Relaxed structures: P31c Si3N4(10-10) on R-3m SnSb2Te4(0001)

3 cells of Si3N4(10-10) on 8 of SnSb2Te4(0001), with [1-210] along [10-10]; the film is strained by +2.9% and −3.1% in the plane and +0.2% along its normal. The learned potential PET-MAD placed the film on the substrate, for up to three pairs of terminations. DFT then relaxed up to 6 Å on each side of the interface, with the rest of the substrate held and the rest of the film rigid, and the same atoms of each slab alone.

The interface (144 N, 32 Sb, 108 Si, 16 Sn and 64 Te atoms), relaxed in r2SCAN+rVV10:
364
Lattice="0 7.5049 0 -17.3317 0 0 0 0 60.48" pbc="T T F"
Te -15.164 1.255 6.943
Te -10.831 1.255 6.943
Te -6.498 1.255 6.943
Te -2.165 1.255 6.943
Te -12.997 5.007 6.943
Te -8.664 5.007 6.943
Te -4.331 5.007 6.943
Te 0.002 5.007 6.943
Sb -17.328 0.007 8.608
Sb -12.995 0.007 8.608
Sb -8.662 0.007 8.608
Sb -4.329 0.007 8.608
Sb -15.161 3.759 8.608
Sb -10.828 3.759 8.608
Sb -6.495 3.759 8.608
Sb -2.162 3.759 8.608
Te -13.001 2.504 10.591
Te -8.668 2.504 10.591
Te -4.335 2.504 10.591
Te -0.002 2.504 10.591
Te -15.167 6.256 10.591
Te -10.834 6.256 10.591
Te -6.501 6.256 10.591
Te -2.168 6.256 10.591
Sn -15.165 1.251 12.464
Sn -10.832 1.251 12.464
Sn -6.499 1.251 12.464
Sn -2.167 1.251 12.464
Sn -12.999 5.003 12.464
Sn -8.666 5.003 12.464
Sn -4.333 5.003 12.464
Sn 0 5.003 12.464
Te -12.999 0 14.345
Te -8.666 0 14.345
Te -4.333 0 14.345
Te 0 0 14.345
Te -15.165 3.752 14.345
Te -10.832 3.752 14.345
Te -6.499 3.752 14.345
Te -2.167 3.752 14.345
Sb -12.999 2.502 16.32
Sb -8.666 2.502 16.32
Sb -4.333 2.502 16.32
Sb 0 2.502 16.32
Sb -15.165 6.254 16.32
Sb -10.832 6.254 16.32
Sb -6.499 6.254 16.32
Sb -2.167 6.254 16.32
Te -15.165 1.251 17.978
Te -10.832 1.251 17.978
Te -6.499 1.251 17.978
Te -2.167 1.251 17.978
Te -12.999 5.003 17.978
Te -8.666 5.003 17.978
Te -4.333 5.003 17.978
Te 0 5.003 17.978
Te -12.999 0 21.054
Te -8.666 0 21.054
Te -4.333 0 21.054
Te 0 0 21.054
Te -15.165 3.752 21.054
Te -10.832 3.752 21.054
Te -6.499 3.752 21.054
Te -2.167 3.752 21.054
Sb -12.999 2.502 22.712
Sb -8.666 2.502 22.712
Sb -4.333 2.502 22.712
Sb 0 2.502 22.712
Sb -15.165 6.254 22.712
Sb -10.832 6.254 22.712
Sb -6.499 6.254 22.712
Sb -2.167 6.254 22.712
Te -15.165 1.251 24.687
Te -10.832 1.251 24.687
Te -6.499 1.251 24.687
Te -2.167 1.251 24.687
Te -12.999 5.003 24.687
Te -8.666 5.003 24.687
Te -4.333 5.003 24.687
Te 0 5.003 24.687
Sn -12.999 0 26.567
Sn -8.666 0 26.567
Sn -4.333 0 26.567
Sn 0 0 26.567
Sn -15.165 3.752 26.567
Sn -10.832 3.752 26.567
Sn -6.499 3.752 26.567
Sn -2.167 3.752 26.567
Te -8.638 2.489 28.318
Te -4.303 2.526 28.33
Te -6.466 6.266 28.34
Te -13.03 2.443 28.427
Te -17.314 2.523 28.51
Te -15.182 6.336 28.517
Te -2.13 6.264 28.499
Te -10.938 6.188 28.55
Sb -14.998 1.172 30.174
Sb -6.429 1.204 30.278
Sb -2.323 1.166 30.274
Sb -8.51 4.617 30.387
Sb -12.596 4.664 30.374
Sb -4.315 4.873 30.514
Sb -0.218 4.683 31.214
Sb -10.55 2.838 31.341
Te -12.738 0.076 31.931
Te -4.442 7.441 31.903
Te -8.366 0.015 31.966
Te -6.45 3.638 32.132
Te -0.451 7.475 32.206
Te -2.523 3.738 32.589
Te -15.41 3.989 33.033
Te -10.81 4.639 33.457
Si -13.366 0.249 34.357
Si -7.633 0.289 34.377
Si -1.763 0.256 34.41
N -15.033 0.588 34.787
N -3.413 0.631 34.813
N -9.279 0.648 34.901
N -15.887 3.303 34.905
N -4.278 3.334 34.858
N -10.186 3.379 34.968
N -6.311 1.135 35.091
N -12.127 1.165 35.161
N -0.542 1.178 35.182
Si -16.224 1.7 35.202
Si -10.492 1.759 35.207
Si -4.635 1.781 35.191
N -13.486 6.237 35.244
N -1.924 6.225 35.221
N -7.742 6.254 35.22
N -16.414 5.691 35.637
N -4.873 5.759 35.577
N -10.639 5.711 35.716
Si -15.075 6.67 35.812
Si -3.514 6.691 35.799
Si -9.291 6.702 35.865
Si -4.669 4.12 36.312
Si -12.213 5.913 36.339
Si -6.42 5.904 36.265
Si -0.639 5.897 36.3
Si -16.269 4.073 36.465
Si -10.494 4.035 36.573
Si -12.247 1.249 36.911
Si -6.451 1.209 36.862
Si -0.683 1.247 36.922
N -4.873 1.928 37.033
N -16.402 2.031 37.028
N -6.351 4.357 37
N -10.648 2.046 37.061
N -12.161 4.38 37.105
N -0.597 4.355 37.053
N -7.835 2.029 37.441
N -13.632 2.047 37.459
N -2.073 2.026 37.473
N -6.462 7.136 37.48
N -15.071 7.18 37.47
N -12.216 7.176 37.508
N -9.308 7.182 37.512
N -3.491 7.155 37.467
N -0.64 7.159 37.491
N -14.974 4.447 37.644
N -3.421 4.442 37.602
N -9.17 4.438 37.68
Si -7.605 3.661 37.938
Si -1.897 3.665 37.946
Si -15.097 1.291 37.973
Si -9.308 1.302 37.98
Si -3.557 1.269 37.968
Si -13.448 3.672 37.976
Si -15.124 5.904 38.59
Si -9.328 5.896 38.616
Si -3.568 5.877 38.571
Si -6.45 6.833 39.142
Si -12.232 6.833 39.162
Si -0.685 6.831 39.151
N -16.554 5.965 39.568
N -13.686 6.004 39.574
N -10.78 5.958 39.57
N -7.903 6.017 39.596
N -4.998 5.959 39.563
N -2.132 5.999 39.57
N -15.069 1.373 39.717
N -9.294 1.385 39.722
N -3.514 1.365 39.719
N -13.148 3.438 39.668
N -7.355 3.44 39.656
N -1.599 3.441 39.656
N -12.135 0.8 40.058
N -6.358 0.8 40.058
N -0.581 0.8 40.058
Si -13.472 1.883 40.329
Si -7.695 1.883 40.329
Si -1.918 1.883 40.329
Si -13.47 4.752 40.734
Si -7.693 4.752 40.734
Si -1.915 4.752 40.734
Si -16.357 1.001 40.848
Si -10.579 1.001 40.848
Si -4.802 1.001 40.848
Si -16.363 5.637 41.253
Si -10.586 5.637 41.253
Si -4.809 5.637 41.253
N -15.027 4.553 41.523
N -9.25 4.553 41.523
N -3.473 4.553 41.523
N -12.152 5.081 41.837
N -6.375 5.081 41.837
N -0.598 5.081 41.837
N -16.014 7.189 41.908
N -10.237 7.189 41.908
N -4.46 7.189 41.908
N -16.576 2.249 42.034
N -13.681 2.238 42.02
N -10.798 2.249 42.034
N -7.904 2.238 42.02
N -5.021 2.249 42.034
N -2.127 2.238 42.02
Si -15.136 3.102 42.458
Si -9.359 3.102 42.458
Si -3.582 3.102 42.458
Si -12.256 2.155 42.997
Si -6.479 2.155 42.997
Si -0.701 2.155 42.997
Si -12.252 5.028 43.575
Si -6.475 5.028 43.575
Si -0.698 5.028 43.575
Si -16.339 7.414 43.596
Si -10.562 7.414 43.596
Si -4.785 7.414 43.596
N -12.129 0.66 43.842
N -6.351 0.66 43.842
N -0.574 0.66 43.842
N -12.248 3.418 44.149
N -6.471 3.418 44.149
N -0.694 3.418 44.149
N -16.565 5.794 44.136
N -10.788 5.794 44.136
N -5.011 5.794 44.136
N -15.139 3.413 44.15
N -9.362 3.413 44.15
N -3.585 3.413 44.15
N -13.679 5.795 44.167
N -7.901 5.795 44.167
N -2.124 5.795 44.167
N -15.018 0.657 44.458
N -9.241 0.657 44.458
N -3.464 0.657 44.458
Si -15.141 5.024 44.725
Si -9.364 5.024 44.725
Si -3.587 5.024 44.725
Si -13.448 7.416 44.704
Si -7.671 7.416 44.704
Si -1.894 7.416 44.704
Si -15.145 2.152 45.305
Si -9.368 2.152 45.305
Si -3.591 2.152 45.305
Si -12.25 3.101 45.841
Si -6.473 3.101 45.841
Si -0.696 3.101 45.841
N -16.573 2.238 46.279
N -10.796 2.238 46.279
N -5.018 2.238 46.279
N -13.689 2.25 46.27
N -7.912 2.25 46.27
N -2.135 2.25 46.27
N -13.126 7.188 46.391
N -7.349 7.188 46.391
N -1.572 7.188 46.391
N -15.039 5.08 46.462
N -9.262 5.08 46.462
N -3.485 5.08 46.462
N -12.135 4.552 46.775
N -6.358 4.552 46.775
N -0.581 4.552 46.775
Si -13.472 5.636 47.047
Si -7.695 5.636 47.047
Si -1.918 5.636 47.047
Si -13.47 0.999 47.452
Si -7.693 0.999 47.452
Si -1.915 0.999 47.452
Si -16.357 4.753 47.566
Si -10.579 4.753 47.566
Si -4.802 4.753 47.566
Si -16.363 1.884 47.97
Si -10.586 1.884 47.97
Si -4.809 1.884 47.97
N -15.027 0.801 48.241
N -9.25 0.801 48.241
N -3.473 0.801 48.241
N -12.152 1.329 48.555
N -6.375 1.329 48.555
N -0.598 1.329 48.555
N -16.014 3.437 48.626
N -10.237 3.437 48.626
N -4.46 3.437 48.626
N -16.578 6.01 48.702
N -13.667 5.96 48.731
N -10.8 6.01 48.702
N -7.89 5.96 48.731
N -5.023 6.01 48.702
N -2.113 5.96 48.731
Si -15.128 6.826 49.129
Si -9.35 6.826 49.129
Si -3.573 6.826 49.129
Si -12.226 5.888 49.697
Si -6.448 5.888 49.697
Si -0.671 5.888 49.697
Si -12.203 1.269 50.29
Si -6.426 1.269 50.29
Si -0.648 1.269 50.29
Si -16.307 3.672 50.351
Si -10.529 3.672 50.351
Si -4.752 3.672 50.351
N -12.068 4.465 50.662
N -6.291 4.465 50.662
N -0.514 4.465 50.662
N -16.506 2.022 50.819
N -10.729 2.022 50.819
N -4.952 2.022 50.819
N -15.136 7.139 50.791
N -9.359 7.139 50.791
N -3.581 7.139 50.791
N -12.172 7.161 50.813
N -6.395 7.161 50.813
N -0.618 7.161 50.813
N -13.531 1.935 51.161
N -7.754 1.935 51.161
N -1.977 1.935 51.161
Si -15.078 1.242 51.292
Si -9.301 1.242 51.292
Si -3.523 1.242 51.292
N -15.022 4.353 51.268
N -9.244 4.353 51.268
N -3.467 4.353 51.268
Si -13.312 4.177 51.945
Si -7.535 4.177 51.945
Si -1.758 4.177 51.945
Si -15.111 5.895 51.977
Si -9.333 5.895 51.977
Si -3.556 5.895 51.977
Si -12.257 6.696 52.466
Si -6.48 6.696 52.466
Si -0.703 6.696 52.466
N -13.596 5.788 52.704
N -7.819 5.788 52.704
N -2.041 5.788 52.704
Si -13.294 1.897 53.01
Si -7.517 1.897 53.01
Si -1.74 1.897 53.01
N -14.965 1.248 53.112
N -9.188 1.248 53.112
N -3.41 1.248 53.112
N -16.407 6.299 53.059
N -10.63 6.299 53.059
N -4.853 6.299 53.059
N -12.829 3.39 53.33
N -7.052 3.39 53.33
N -1.275 3.39 53.33
N -12.187 0.662 53.46
N -6.409 0.662 53.46
N -0.632 0.662 53.46
Si -16.308 0.408 53.558
Si -10.531 0.408 53.558
Si -4.754 0.408 53.558

The strained slab of P31c Si3N4(10-10) alone (144 N and 108 Si atoms), relaxed in r2SCAN+rVV10:
252
Lattice="0 7.5049 0 -17.3317 0 0 0 0 32" pbc="T T F"
Si -13.416 0.424 6.573
Si -7.639 0.424 6.573
Si -1.861 0.424 6.573
N -15.069 0.674 6.673
N -9.292 0.674 6.673
N -3.514 0.674 6.673
N -15.734 3.403 6.793
N -9.957 3.403 6.793
N -4.179 3.402 6.793
N -12.071 1.258 7.012
N -6.294 1.258 7.012
N -0.517 1.258 7.012
Si -16.184 1.902 7.124
Si -10.407 1.903 7.124
Si -4.63 1.902 7.124
N -13.512 6.314 7.078
N -7.735 6.314 7.078
N -1.957 6.314 7.078
N -16.476 5.789 7.433
N -10.699 5.789 7.433
N -4.922 5.789 7.433
Si -15.139 6.707 7.663
Si -9.362 6.707 7.663
Si -3.584 6.706 7.663
Si -16.201 4.176 8.193
Si -10.424 4.176 8.193
Si -4.647 4.176 8.193
Si -12.218 5.901 8.155
Si -6.441 5.901 8.155
Si -0.663 5.901 8.155
Si -12.191 1.239 8.834
Si -6.414 1.239 8.834
Si -0.637 1.239 8.834
N -12.129 4.36 8.871
N -6.351 4.36 8.871
N -0.574 4.36 8.872
N -16.414 1.939 8.965
N -10.637 1.939 8.965
N -4.859 1.939 8.965
N -13.613 2.021 9.32
N -7.835 2.022 9.32
N -2.058 2.022 9.32
N -15.055 7.163 9.325
N -9.278 7.163 9.325
N -3.501 7.163 9.325
N -12.235 7.139 9.353
N -6.458 7.139 9.353
N -0.68 7.139 9.353
N -14.949 4.468 9.462
N -9.172 4.468 9.462
N -3.395 4.469 9.462
Si -15.085 1.271 9.848
Si -9.308 1.271 9.848
Si -3.531 1.271 9.848
Si -13.417 3.672 9.78
Si -7.639 3.672 9.78
Si -1.862 3.672 9.78
Si -15.102 5.887 10.441
Si -9.325 5.887 10.441
Si -3.547 5.887 10.441
Si -12.224 6.818 11.014
Si -6.447 6.818 11.014
Si -0.67 6.818 11.014
N -16.541 5.955 11.419
N -13.677 6.006 11.442
N -10.763 5.955 11.419
N -7.9 6.006 11.442
N -4.986 5.955 11.419
N -2.123 6.006 11.442
N -13.145 3.437 11.499
N -7.367 3.437 11.499
N -1.59 3.437 11.499
N -15.047 1.353 11.585
N -9.27 1.353 11.585
N -3.492 1.353 11.585
N -12.12 0.794 11.91
N -6.343 0.794 11.91
N -0.566 0.794 11.91
Si -13.457 1.877 12.182
Si -7.68 1.877 12.182
Si -1.903 1.877 12.182
Si -13.455 4.746 12.587
Si -7.678 4.746 12.587
Si -1.9 4.746 12.587
Si -16.342 0.995 12.701
Si -10.565 0.995 12.701
Si -4.787 0.995 12.701
Si -16.349 5.631 13.105
Si -10.571 5.631 13.105
Si -4.794 5.631 13.105
N -15.012 4.547 13.376
N -9.235 4.547 13.376
N -3.458 4.547 13.376
N -12.137 5.075 13.69
N -6.36 5.075 13.69
N -0.583 5.075 13.69
N -15.999 7.183 13.761
N -10.222 7.183 13.761
N -4.444 7.183 13.761
N -16.561 2.243 13.886
N -13.666 2.232 13.872
N -10.783 2.243 13.886
N -7.889 2.232 13.872
N -5.006 2.243 13.886
N -2.112 2.232 13.872
Si -15.121 3.096 14.31
Si -9.344 3.096 14.31
Si -3.567 3.096 14.31
Si -12.241 2.149 14.849
Si -6.464 2.149 14.849
Si -0.686 2.149 14.849
Si -12.237 5.022 15.428
Si -6.46 5.022 15.428
Si -0.683 5.022 15.428
Si -16.324 7.408 15.448
Si -10.547 7.408 15.448
Si -4.77 7.408 15.448
N -12.114 0.654 15.694
N -6.337 0.654 15.694
N -0.559 0.654 15.694
N -15.124 3.407 16.003
N -12.233 3.412 16.002
N -9.347 3.407 16.003
N -6.456 3.412 16.002
N -3.57 3.407 16.003
N -0.679 3.412 16.002
N -16.55 5.788 15.989
N -13.664 5.789 16.019
N -10.773 5.788 15.989
N -7.886 5.789 16.019
N -4.996 5.788 15.989
N -2.109 5.789 16.019
N -15.003 0.651 16.31
N -9.226 0.651 16.31
N -3.449 0.651 16.31
Si -15.126 5.018 16.578
Si -9.349 5.018 16.578
Si -3.571 5.018 16.578
Si -13.433 7.41 16.557
Si -7.656 7.41 16.557
Si -1.879 7.41 16.557
Si -15.13 2.146 17.157
Si -9.353 2.146 17.157
Si -3.576 2.146 17.157
Si -12.235 3.095 17.693
Si -6.458 3.095 17.693
Si -0.681 3.095 17.693
N -16.558 2.232 18.132
N -13.674 2.244 18.122
N -10.781 2.232 18.132
N -7.897 2.244 18.122
N -5.003 2.232 18.132
N -2.12 2.244 18.122
N -13.111 7.182 18.244
N -7.334 7.182 18.244
N -1.557 7.182 18.244
N -15.024 5.074 18.315
N -9.247 5.074 18.315
N -3.47 5.074 18.315
N -12.12 4.546 18.628
N -6.343 4.546 18.628
N -0.566 4.546 18.628
Si -13.457 5.63 18.899
Si -7.68 5.63 18.899
Si -1.903 5.63 18.899
Si -13.455 0.993 19.304
Si -7.678 0.993 19.304
Si -1.9 0.993 19.304
Si -16.342 4.747 19.418
Si -10.565 4.747 19.418
Si -4.787 4.747 19.418
Si -16.349 1.878 19.823
Si -10.571 1.878 19.823
Si -4.794 1.878 19.823
N -15.012 0.795 20.093
N -9.235 0.795 20.093
N -3.458 0.795 20.093
N -12.137 1.323 20.408
N -6.36 1.323 20.408
N -0.583 1.323 20.408
N -15.999 3.431 20.478
N -10.222 3.431 20.478
N -4.444 3.431 20.478
N -16.562 6.004 20.555
N -13.652 5.954 20.583
N -10.785 6.004 20.555
N -7.875 5.954 20.583
N -5.008 6.004 20.555
N -2.098 5.954 20.583
Si -15.113 6.82 20.982
Si -9.335 6.82 20.982
Si -3.558 6.82 20.982
Si -12.211 5.882 21.55
Si -6.433 5.882 21.55
Si -0.656 5.882 21.55
Si -12.188 1.263 22.143
Si -6.41 1.263 22.143
Si -0.633 1.263 22.143
Si -16.292 3.666 22.203
Si -10.514 3.666 22.203
Si -4.737 3.666 22.203
N -12.053 4.459 22.515
N -6.276 4.459 22.515
N -0.499 4.459 22.515
N -15.121 7.133 22.643
N -9.344 7.133 22.643
N -3.566 7.133 22.643
N -16.491 2.016 22.672
N -10.714 2.016 22.672
N -4.937 2.016 22.672
N -12.157 7.155 22.665
N -6.38 7.155 22.665
N -0.603 7.155 22.665
N -13.516 1.929 23.013
N -7.739 1.929 23.013
N -1.962 1.929 23.013
Si -15.063 1.236 23.144
Si -9.286 1.236 23.144
Si -3.508 1.236 23.144
N -15.007 4.347 23.121
N -9.229 4.347 23.121
N -3.452 4.347 23.121
Si -13.297 4.171 23.797
Si -7.52 4.171 23.797
Si -1.743 4.171 23.797
Si -15.095 5.889 23.83
Si -9.318 5.889 23.83
Si -3.541 5.889 23.83
Si -12.242 6.69 24.319
Si -6.465 6.69 24.319
Si -0.688 6.69 24.319
N -13.581 5.782 24.557
N -7.804 5.782 24.557
N -2.026 5.782 24.557
Si -13.279 1.891 24.862
Si -7.502 1.891 24.862
Si -1.725 1.891 24.862
N -16.392 6.293 24.912
N -10.615 6.293 24.912
N -4.838 6.293 24.912
N -14.95 1.242 24.965
N -9.173 1.242 24.965
N -3.396 1.242 24.965
N -12.815 3.384 25.183
N -7.037 3.384 25.183
N -1.26 3.384 25.183
N -12.171 0.656 25.312
N -6.394 0.656 25.312
N -0.617 0.656 25.312
Si -16.293 0.402 25.411
Si -10.516 0.402 25.411
Si -4.739 0.402 25.411

The interface (144 N, 32 Sb, 108 Si, 16 Sn and 64 Te atoms), relaxed in r2SCAN+rVV10:
364
Lattice="0 7.5049 0 -17.3317 0 0 0 0 61.44" pbc="T T F"
Te -15.164 1.255 6.8
Te -10.831 1.255 6.8
Te -6.498 1.255 6.8
Te -2.165 1.255 6.8
Te -12.997 5.007 6.8
Te -8.664 5.007 6.8
Te -4.331 5.007 6.8
Te 0.002 5.007 6.8
Sb -17.328 0.007 8.466
Sb -12.995 0.007 8.466
Sb -8.662 0.007 8.466
Sb -4.329 0.007 8.466
Sb -15.161 3.759 8.466
Sb -10.828 3.759 8.466
Sb -6.495 3.759 8.466
Sb -2.162 3.759 8.466
Te -13.001 2.504 10.449
Te -8.668 2.504 10.449
Te -4.335 2.504 10.449
Te -0.002 2.504 10.449
Te -15.167 6.256 10.449
Te -10.834 6.256 10.449
Te -6.501 6.256 10.449
Te -2.168 6.256 10.449
Sn -15.165 1.251 12.322
Sn -10.832 1.251 12.322
Sn -6.499 1.251 12.322
Sn -2.167 1.251 12.322
Sn -12.999 5.003 12.322
Sn -8.666 5.003 12.322
Sn -4.333 5.003 12.322
Sn 0 5.003 12.322
Te -12.999 0 14.203
Te -8.666 0 14.203
Te -4.333 0 14.203
Te 0 0 14.203
Te -15.165 3.752 14.203
Te -10.832 3.752 14.203
Te -6.499 3.752 14.203
Te -2.167 3.752 14.203
Sb -12.999 2.502 16.178
Sb -8.666 2.502 16.178
Sb -4.333 2.502 16.178
Sb 0 2.502 16.178
Sb -15.165 6.254 16.178
Sb -10.832 6.254 16.178
Sb -6.499 6.254 16.178
Sb -2.167 6.254 16.178
Te -15.165 1.251 17.835
Te -10.832 1.251 17.835
Te -6.499 1.251 17.835
Te -2.167 1.251 17.835
Te -12.999 5.003 17.835
Te -8.666 5.003 17.835
Te -4.333 5.003 17.835
Te 0 5.003 17.835
Te -12.999 0 20.912
Te -8.666 0 20.912
Te -4.333 0 20.912
Te 0 0 20.912
Te -15.165 3.752 20.912
Te -10.832 3.752 20.912
Te -6.499 3.752 20.912
Te -2.167 3.752 20.912
Sb -12.999 2.502 22.57
Sb -8.666 2.502 22.57
Sb -4.333 2.502 22.57
Sb 0 2.502 22.57
Sb -15.165 6.254 22.57
Sb -10.832 6.254 22.57
Sb -6.499 6.254 22.57
Sb -2.167 6.254 22.57
Te -15.165 1.251 24.545
Te -10.832 1.251 24.545
Te -6.499 1.251 24.545
Te -2.167 1.251 24.545
Te -12.999 5.003 24.545
Te -8.666 5.003 24.545
Te -4.333 5.003 24.545
Te 0 5.003 24.545
Sn -12.999 0 26.425
Sn -8.666 0 26.425
Sn -4.333 0 26.425
Sn 0 0 26.425
Sn -15.165 3.752 26.425
Sn -10.832 3.752 26.425
Sn -6.499 3.752 26.425
Sn -2.167 3.752 26.425
Te -8.68 2.529 28.204
Te -15.128 6.286 28.209
Te -17.293 2.485 28.294
Te -12.987 2.508 28.275
Te -4.351 2.526 28.316
Te -10.875 6.223 28.286
Te -6.481 6.234 28.316
Te -2.249 6.281 28.36
Sb -10.693 0.924 30.057
Sb -6.424 0.962 30.099
Sb -15.132 1.261 30.126
Sb -17.235 5.122 30.154
Sb -4.057 5.087 30.339
Sb -2.105 1.329 30.366
Sb -12.644 4.69 31.2
Te -8.638 7.192 31.706
Te -15.277 3.786 31.803
Te -17.292 0.025 31.908
Te -4.321 0.084 31.922
Te -1.929 3.887 31.893
Te -12.84 7.407 31.911
Sb -8.636 4.302 32.336
Te -5.991 4.297 33.363
Te -12.284 3.243 33.716
N -14.922 1.188 34.188
N -7.785 1.588 34.305
N -9.238 3.999 34.346
N -14.68 5.964 34.293
N -1.883 1.649 34.38
N -3.696 3.866 34.413
N -3.118 6.573 34.521
N -9.214 6.687 34.718
N -16.349 3.715 34.906
Si -14.175 7.394 34.883
Si -2.038 0.142 35.043
Si -8.884 2.536 35.012
Si -7.981 0.146 35.086
Si -3.071 2.532 35.061
Si -15.507 2.298 35.179
Si -3.376 5.186 35.407
Si -15.154 4.995 35.531
Si -9.25 5.248 35.513
Si -6.249 4.29 36.003
Si -12.155 4.154 36.066
Si -0.278 4.208 36.138
N -13.314 0.072 36.416
N -1.851 4.957 36.399
N -10.695 5.04 36.493
N -7.755 5.022 36.503
N -4.816 5.182 36.481
N -7.219 0.147 36.616
N -1.385 0.128 36.627
N -13.641 4.874 36.578
N -16.429 5.376 36.642
N -3.271 2.218 36.748
N -9.083 2.289 36.704
N -14.934 2.254 36.792
N -11.979 2.647 36.941
N -6.145 2.788 36.93
N -0.364 2.76 37.099
Si -13.359 1.621 37.227
Si -7.482 1.723 37.288
Si -1.7 1.681 37.338
Si -13.388 6.243 37.617
Si -1.714 6.238 37.619
Si -7.537 6.287 37.666
Si -10.441 2.569 37.785
Si -4.622 2.581 37.792
Si -16.184 2.579 37.929
Si -10.469 5.45 38.176
Si -4.643 5.465 38.173
Si -16.197 5.514 38.3
N -3.269 6.505 38.441
N -9.1 6.516 38.455
N -14.832 6.52 38.561
N -12.024 6.042 38.746
N -6.214 6.019 38.784
N -0.456 6.011 38.818
N -13.48 1.314 38.93
N -15.854 3.93 38.898
N -10.15 3.894 38.85
N -4.334 3.903 38.854
N -10.618 1.32 38.977
N -4.844 1.317 38.973
N -1.944 1.334 39.003
N -7.722 1.355 38.967
N -16.386 1.319 39.056
Si -3.395 0.449 39.401
Si -14.929 0.475 39.437
Si -9.18 0.468 39.404
Si -12.074 1.417 39.94
Si -6.294 1.418 39.952
Si -0.531 1.416 39.979
Si -12.097 6.055 40.532
Si -6.319 6.055 40.532
Si -0.542 6.055 40.532
Si -16.184 3.669 40.553
Si -10.407 3.669 40.553
Si -4.629 3.669 40.553
N -11.973 2.918 40.799
N -6.196 2.918 40.799
N -0.419 2.918 40.799
N -14.984 0.165 41.107
N -12.093 0.16 41.106
N -9.206 0.165 41.107
N -6.315 0.16 41.106
N -3.429 0.165 41.107
N -0.538 0.16 41.106
N -16.41 5.29 41.093
N -13.523 5.288 41.124
N -10.632 5.29 41.093
N -7.746 5.288 41.124
N -4.855 5.29 41.093
N -1.969 5.288 41.124
N -14.863 2.921 41.414
N -9.085 2.921 41.414
N -3.308 2.921 41.414
Si -13.293 3.667 41.661
Si -7.516 3.667 41.661
Si -1.738 3.667 41.661
Si -14.986 6.059 41.682
Si -9.208 6.059 41.682
Si -3.431 6.059 41.682
Si -14.99 1.426 42.262
Si -9.213 1.426 42.262
Si -3.435 1.426 42.262
Si -12.095 0.477 42.798
Si -6.317 0.477 42.798
Si -0.54 0.477 42.798
N -16.417 1.34 43.236
N -13.534 1.328 43.227
N -10.64 1.34 43.236
N -7.757 1.328 43.227
N -4.863 1.34 43.236
N -1.979 1.328 43.227
N -12.97 3.895 43.348
N -7.193 3.895 43.348
N -1.416 3.895 43.348
N -14.884 6.004 43.419
N -9.107 6.004 43.419
N -3.329 6.004 43.419
N -11.98 6.531 43.732
N -6.202 6.531 43.732
N -0.425 6.531 43.732
Si -13.317 5.447 44.004
Si -7.539 5.447 44.004
Si -1.762 5.447 44.004
Si -13.314 2.579 44.409
Si -7.537 2.579 44.409
Si -1.76 2.579 44.409
Si -16.201 6.33 44.523
Si -10.424 6.33 44.523
Si -4.647 6.33 44.523
Si -16.208 1.694 44.927
Si -10.431 1.694 44.927
Si -4.654 1.694 44.927
N -14.872 2.778 45.198
N -9.094 2.778 45.198
N -3.317 2.778 45.198
N -11.997 2.249 45.512
N -6.22 2.249 45.512
N -0.442 2.249 45.512
N -15.858 0.141 45.583
N -10.081 0.141 45.583
N -4.304 0.141 45.583
N -16.42 5.082 45.708
N -13.526 5.092 45.694
N -10.643 5.082 45.708
N -7.748 5.092 45.694
N -4.866 5.082 45.708
N -1.971 5.092 45.694
Si -14.981 4.229 46.132
Si -9.203 4.229 46.132
Si -3.426 4.229 46.132
Si -12.1 5.176 46.671
Si -6.323 5.176 46.671
Si -0.546 5.176 46.671
Si -12.097 2.302 47.25
Si -6.319 2.302 47.25
Si -0.542 2.302 47.25
Si -16.184 7.421 47.27
Si -10.407 7.421 47.27
Si -4.629 7.421 47.27
N -11.973 6.671 47.516
N -6.196 6.671 47.516
N -0.419 6.671 47.516
N -16.41 1.537 47.811
N -13.523 1.536 47.841
N -10.632 1.537 47.811
N -7.746 1.536 47.841
N -4.855 1.537 47.811
N -1.969 1.536 47.841
N -14.984 3.917 47.825
N -12.093 3.913 47.824
N -9.206 3.917 47.825
N -6.315 3.913 47.824
N -3.429 3.917 47.825
N -0.538 3.913 47.824
N -14.863 6.673 48.132
N -9.085 6.673 48.132
N -3.308 6.673 48.132
Si -14.986 2.307 48.4
Si -9.208 2.307 48.4
Si -3.431 2.307 48.4
Si -13.293 7.42 48.379
Si -7.516 7.42 48.379
Si -1.738 7.42 48.379
Si -14.99 5.178 48.979
Si -9.213 5.178 48.979
Si -3.435 5.178 48.979
Si -12.037 4.206 49.521
Si -6.26 4.206 49.521
Si -0.483 4.206 49.521
N -13.505 5.06 49.899
N -7.728 5.06 49.899
N -1.951 5.06 49.899
N -16.383 5.105 49.98
N -10.605 5.105 49.98
N -4.828 5.105 49.98
N -13.001 0.169 50.053
N -7.223 0.169 50.053
N -1.446 0.169 50.053
N -14.903 2.288 50.151
N -9.126 2.288 50.151
N -3.349 2.288 50.151
N -11.902 2.752 50.444
N -6.125 2.752 50.444
N -0.348 2.752 50.444
Si -13.307 1.764 50.664
Si -7.53 1.764 50.664
Si -1.752 1.764 50.664
Si -13.318 6.316 51.042
Si -7.54 6.316 51.042
Si -1.763 6.316 51.042
Si -16.18 2.49 51.388
Si -10.403 2.49 51.388
Si -4.626 2.49 51.388
Si -16.2 5.453 51.671
Si -10.422 5.453 51.671
Si -4.645 5.453 51.671
N -14.812 6.49 51.935
N -9.035 6.49 51.935
N -3.258 6.49 51.935
N -12.028 6.007 52.131
N -6.25 6.007 52.131
N -0.473 6.007 52.131
N -13.531 1.617 52.323
N -7.754 1.617 52.323
N -1.977 1.617 52.323
N -16.021 3.9 52.442
N -10.243 3.9 52.442
N -4.466 3.9 52.442
N -16.34 1.168 52.61
N -10.562 1.168 52.61
N -4.785 1.168 52.61
Si -14.7 0.454 52.866
Si -8.922 0.454 52.866
Si -3.145 0.454 52.866
Si -12.239 1.432 53.5
Si -6.462 1.432 53.5
Si -0.684 1.432 53.5
Si -12.278 6.251 53.813
Si -6.501 6.251 53.813
Si -0.724 6.251 53.813
Si -16.826 3.916 53.995
Si -11.048 3.916 53.995
Si -5.271 3.916 53.995
N -13.29 0.046 54.122
N -7.513 0.046 54.122
N -1.735 0.046 54.122
N -11.945 2.681 54.521
N -6.167 2.681 54.521
N -0.39 2.681 54.521
N -16.946 5.44 54.666
N -11.169 5.44 54.666
N -5.391 5.44 54.666
